Relaxed surfaces of Sr3GeO (Pnma)

Miller indices refer to the conventional cell with roughly a = 7.1 Å, b = 10.1 Å, c = 7.1 Å. A slab's termination, or an adsorbate's site, needn't be the most stable one. Unless it was free, the lattice is the bulk crystal's, which may come from another functional.

A (121) slab (12 Ge, 12 O and 36 Sr atoms), relaxed in r2SCAN+rVV10 with the first 20 atoms held:
60
Lattice="10.0541 0 0 0.0003 14.2228 0 0 0 25.7096" pbc="T T F"
Sr 0.269 1.987 11.29
Sr 5.28 5.102 11.307
Sr 9.785 9.101 11.288
Sr 5.353 12.265 11.256
Sr 2.512 7.09 12.453
Ge 2.589 3.641 12.769
Ge 7.661 3.609 12.801
Sr 2.515 13.821 12.833
O 0 0 12.855
O 5.027 0 12.855
Sr 7.539 0.402 12.876
O 0 7.111 12.855
O 5.027 7.111 12.855
Ge 2.393 10.613 12.908
Ge 7.465 10.582 12.94
Sr 7.542 7.133 13.257
Sr 0.269 5.122 14.422
Sr 4.775 9.121 14.402
Sr 9.785 12.235 14.42
Sr 4.701 1.957 14.454
Sr 5.131 6.012 7.936
Sr 0.092 8.208 7.94
Sr 4.923 13.115 7.948
Sr 0.065 1.07 7.959
Sr 7.537 10.635 8.871
O 0.022 3.191 9.214
Sr 7.545 3.346 9.177
Sr 2.503 3.8 9.184
O 5.052 3.893 9.227
O 10.009 10.333 9.229
O 5.071 10.999 9.229
Ge 7.484 0.009 9.412
Ge 2.58 7.118 9.352
Ge 7.584 7.167 9.425
Sr 2.514 10.659 9.428
Ge 2.46 14.129 9.527
Sr 4.833 1.641 10.777
Sr 9.838 5.462 10.827
Sr 5.2 8.751 10.801
Sr 9.88 12.582 10.78
Sr 0.175 1.641 14.93
Sr 4.855 5.472 14.908
Sr 0.216 8.76 14.883
Sr 5.221 12.582 14.932
Ge 7.595 0.094 16.183
Sr 7.54 3.564 16.282
Ge 2.47 7.056 16.285
Ge 2.571 14.214 16.297
Ge 7.475 7.105 16.358
O 4.984 3.224 16.48
O 0.045 3.89 16.481
O 5.002 10.33 16.483
Sr 7.551 10.423 16.526
Sr 2.509 10.877 16.533
O 10.032 11.032 16.495
Sr 2.517 3.588 16.839
Sr 5.131 1.107 17.762
Sr 9.962 6.015 17.77
Sr 4.923 8.211 17.774
Sr 9.99 13.153 17.751

A (010) slab (8 Ge, 8 O and 24 Sr atoms), relaxed in r2SCAN+rVV10 with the first 20 atoms held:
40
Lattice="7.1092 0 0 0 7.1094 0 0 0 33.3042" pbc="T T F"
Sr 5.523 1.966 12.73
Sr 5.141 5.521 12.73
O 0 0 13.029
O 3.555 3.555 13.029
Sr 1.968 1.588 13.329
Sr 1.586 5.143 13.329
Sr 6.7 0.052 15.544
Ge 0.032 3.416 15.544
Sr 3.964 3.606 15.544
Ge 3.523 6.97 15.544
Sr 1.968 1.588 17.76
Sr 1.586 5.143 17.76
O 0 0 18.059
O 3.555 3.555 18.059
Sr 5.523 1.966 18.359
Sr 5.141 5.521 18.359
Ge 3.586 0.139 20.574
Sr 3.146 3.503 20.574
Ge 7.077 3.694 20.574
Sr 0.409 7.058 20.574
Sr 1.851 1.717 7.635
Sr 1.704 5.271 7.635
O 0.066 0.019 8.103
O 3.489 3.574 8.103
Sr 5.403 1.855 8.242
Sr 5.26 5.409 8.242
Ge 3.613 0.1 10.432
Ge 7.051 3.655 10.432
Sr 3.138 3.525 10.506
Sr 0.416 7.079 10.506
Sr 5.36 1.83 22.904
Sr 5.304 5.385 22.904
O 0.019 0.027 23.107
O 3.536 3.582 23.107
Sr 1.79 1.79 23.302
Sr 1.765 5.344 23.302
Ge 3.617 0.024 25.196
Ge 7.047 3.579 25.196
Sr 6.901 0.026 25.726
Sr 3.763 3.581 25.726
